Relaxed structures: Cr on Si(110)

The contact is strained to fit the semiconductor's face, in one or more orientations, and the learned potential PET-MAD chose the terminations. DFT then relaxed each cell, with the semiconductor's middle held.

A periodic cell with two interfaces (Cr54Si50), relaxed in r2SCAN:
104
Lattice="3.8464 5.4397 0 -3.8464 5.4397 0 -1.2839 -2.7565 36.0349" pbc="T T T"
Si -1.923 2.72 0
Si 1.923 2.72 0
Si 0 4.08 0
Si 0 9.519 0
Si 0 0 1.923
Si 0 5.44 1.923
Si -1.923 6.8 1.923
Si 1.923 6.8 1.923
Si -1.923 2.72 3.846
Si 1.923 2.72 3.846
Si 0 4.08 3.846
Si 0 9.519 3.846
Si 0.039 0.014 5.743
Si 0.004 5.449 5.8
Si -1.893 6.798 5.755
Si 1.947 6.789 5.765
Si -2.049 2.929 7.501
Si 1.881 2.645 7.705
Si 0.006 4.003 7.664
Si -0.232 9.626 7.727
Si 2.444 6.283 8.572
Cr -1.228 3.001 9.853
Cr -1.268 7.845 10
Si 0.481 1.328 10.149
Si -3.353 4.094 10.12
Si 0.916 4.117 10.107
Si -1.282 5.441 10.092
Si 0.81 6.735 10.181
Cr 2.571 4.051 12.041
Cr -1.286 1.349 12.11
Cr 0.626 2.696 12.126
Cr -1.28 4.065 12.11
Cr 0.656 8.133 12.141
Cr -3.232 5.411 12.178
Cr 0.663 5.403 12.181
Cr -1.288 6.76 12.156
Cr 0.64 1.336 14.182
Cr -1.28 2.681 14.178
Cr 0.64 4.047 14.178
Cr -3.206 4.052 14.172
Cr -1.282 5.41 14.229
Cr 2.563 5.41 14.207
Cr 0.642 6.775 14.184
Cr -1.283 8.141 14.17
Cr -1.282 1.331 16.24
Cr -3.206 2.693 16.247
Cr 0.644 2.694 16.25
Cr -1.282 4.051 16.25
Cr 2.566 4.051 16.249
Cr -1.283 6.771 16.242
Cr -3.205 5.409 16.261
Cr 0.644 5.41 16.264
Cr -1.28 -0.03 18.32
Cr 0.641 1.331 18.302
Cr -1.282 2.69 18.322
Cr -3.206 4.05 18.323
Cr 0.643 4.05 18.321
Cr -1.281 5.41 18.315
Cr 0.644 6.771 18.301
Cr -1.281 8.129 18.323
Cr -1.281 1.336 20.364
Cr -3.203 2.694 20.392
Cr 0.643 2.694 20.392
Cr -1.279 4.045 20.388
Cr 2.566 4.045 20.389
Cr -3.203 5.404 20.373
Cr 0.643 5.404 20.373
Cr -1.281 6.775 20.364
Cr -1.281 -0.046 22.401
Cr 0.644 1.341 22.397
Cr -1.28 5.394 22.4
Cr 0.643 6.781 22.398
Cr -1.28 2.699 22.469
Cr -3.204 4.033 22.465
Cr 0.643 4.033 22.466
Cr -1.28 8.139 22.469
Si -1.281 1.291 24.434
Si -3.204 5.445 24.426
Si 0.643 5.444 24.425
Si -1.281 6.731 24.433
Cr -1.28 -1.294 24.562
Cr -3.203 2.589 24.563
Cr 0.642 2.59 24.563
Cr -1.281 4.147 24.562
Si -1.279 2.591 26.382
Si -3.203 4.148 26.379
Si 0.643 4.147 26.379
Si -1.279 8.03 26.382
Si -1.281 1.328 28.346
Si -3.204 5.405 28.345
Si 0.643 5.404 28.345
Si -1.281 6.767 28.346
Si -1.283 2.685 30.268
Si -3.206 4.044 30.266
Si 0.641 4.044 30.267
Si -1.282 8.124 30.268
Si -1.284 1.323 32.188
Si -3.207 5.403 32.188
Si 0.639 5.403 32.188
Si -1.284 6.763 32.188
Si -1.284 2.683 34.112
Si -3.207 4.043 34.112
Si 0.639 4.043 34.112
Si -1.284 8.123 34.112

A periodic cell with two interfaces (Cr82Si72), relaxed in r2SCAN:
154
Lattice="3.8464 5.4397 0 -7.6929 5.4397 0 -0.9508 -2.1004 35.8795" pbc="T T T"
Si -1.923 2.72 0
Si 1.923 2.72 0
Si -3.846 4.08 0
Si 0 4.08 0
Si -1.923 8.159 0
Si -3.846 9.519 0
Si 0 0 1.923
Si -1.923 1.36 1.923
Si -3.846 5.44 1.923
Si 0 5.44 1.923
Si -5.77 6.8 1.923
Si -1.923 6.8 1.923
Si -1.923 2.72 3.846
Si 1.923 2.72 3.846
Si -3.846 4.08 3.846
Si 0 4.08 3.846
Si -1.923 8.16 3.846
Si -3.846 9.519 3.846
Si 0.01 -0.002 5.766
Si -1.918 1.332 5.752
Si -3.846 5.445 5.767
Si -0.01 5.441 5.752
Si -5.767 6.815 5.779
Si -1.923 6.794 5.753
Si -3.797 4.029 7.642
Si -1.921 8.175 7.646
Si -1.924 2.634 7.703
Si 1.981 2.712 7.734
Si -0.009 4.077 7.704
Si -3.793 9.564 7.717
Si 0.046 0.045 9.657
Si -1.96 1.314 9.691
Si -3.539 5.08 9.705
Si -0.282 5.369 9.709
Si -5.344 6.749 9.675
Si -2.141 7.072 9.682
Si 0.361 2.716 9.875
Cr 2.511 5.035 11.623
Cr -1.979 5.446 11.599
Cr -3.803 6.869 11.596
Cr 1.96 2.79 11.666
Si -2.658 3.222 11.738
Cr -0.104 4.09 11.733
Cr -4.636 4.58 11.689
Cr -6.456 5.971 11.707
Cr 0.611 6.372 11.718
Cr -1.217 7.782 11.694
Si -3.212 9.12 11.679
Cr -0.722 1.852 11.763
Cr -0.039 0.018 13.713
Cr -1.975 1.417 13.727
Cr 1.242 4.571 13.746
Cr -3.234 5.018 13.685
Cr -0.689 5.938 13.746
Cr -5.175 6.396 13.743
Cr -2.628 7.301 13.684
Cr -4.544 8.66 13.737
Cr 0.609 2.308 13.762
Cr -3.911 2.762 13.788
Cr -1.32 3.68 13.786
Cr -5.808 4.13 13.77
Cr -0.679 1.848 15.798
Cr 1.884 2.768 15.807
Cr -2.611 3.219 15.815
Cr -0.05 4.124 15.809
Cr -4.537 4.583 15.813
Cr 2.516 5.036 15.793
Cr -1.976 5.499 15.8
Cr -6.457 5.94 15.809
Cr 0.597 6.379 15.806
Cr -3.884 6.831 15.785
Cr -1.323 7.747 15.815
Cr -3.246 9.1 15.809
Cr -0.047 0.044 17.868
Cr -1.968 1.401 17.876
Cr 0.596 2.311 17.871
Cr -3.894 2.756 17.858
Cr -1.326 3.669 17.872
Cr -5.816 4.121 17.872
Cr 1.237 4.576 17.871
Cr -3.254 5.028 17.864
Cr -0.688 5.935 17.872
Cr -5.176 6.383 17.864
Cr -2.613 7.295 17.875
Cr -4.535 8.654 17.856
Cr -1.32 -0.415 19.939
Cr -3.254 0.957 19.947
Cr -0.683 1.849 19.939
Cr -5.18 2.305 19.941
Cr 1.879 2.762 19.925
Cr -2.621 3.221 19.944
Cr -7.095 3.672 19.933
Cr -0.047 4.126 19.934
Cr -4.533 4.559 19.936
Cr -1.972 5.476 19.931
Cr -6.452 5.936 19.932
Cr -3.894 6.835 19.913
Cr -0.05 0.044 21.991
Cr -1.963 1.408 21.99
Cr 0.589 2.324 21.975
Cr -3.898 2.76 22.043
Cr -1.313 3.672 21.988
Cr -5.808 4.114 22.015
Cr 1.236 4.587 22.014
Cr -3.275 5.027 22.026
Cr -0.68 5.934 22.005
Cr -5.19 6.374 21.958
Cr -2.594 7.291 21.962
Cr -4.515 8.641 22.008
Cr -1.286 -0.345 24.044
Cr -0.69 1.881 24.034
Cr 1.927 2.807 23.997
Cr -1.911 5.47 23.96
Cr -6.379 5.972 24.005
Si -3.893 6.793 23.986
Cr -3.228 0.938 24.122
Cr -5.281 2.241 24.088
Cr -2.6 3.179 24.059
Cr -7.135 3.66 24.053
Cr -0.032 4.123 24.086
Cr -4.581 4.515 24.276
Si 0.836 1.965 25.868
Si -3.845 2.573 25.946
Si -2.972 5.013 25.932
Si -6.567 4.875 26.092
Si 1.262 4.981 26.057
Si -4.678 8.822 26.125
Si -1.207 3.322 26.166
Cr -0.876 5.862 26.39
Si -4.682 4.357 27.381
Si 0.929 0.778 28.118
Si -2.838 6.024 28.111
Si -4.704 7.508 28.117
Si -2.912 0.555 28.243
Si -1.08 2.036 28.171
Si -4.717 2.055 28.171
Si -0.977 3.335 30.124
Si -4.819 3.356 30.131
Si -6.725 4.748 30.066
Si -2.865 4.712 30.098
Si 0.968 4.65 30.14
Si -4.768 8.787 30.103
Si -2.874 0.619 32.033
Si -4.797 1.979 32.033
Si -0.951 1.979 32.033
Si -6.72 6.059 32.033
Si -2.874 6.059 32.033
Si -4.797 7.419 32.033
Si -4.797 3.339 33.956
Si -0.951 3.339 33.956
Si -6.72 4.699 33.956
Si -2.874 4.699 33.956
Si 0.972 4.699 33.956
Si -4.797 8.779 33.956
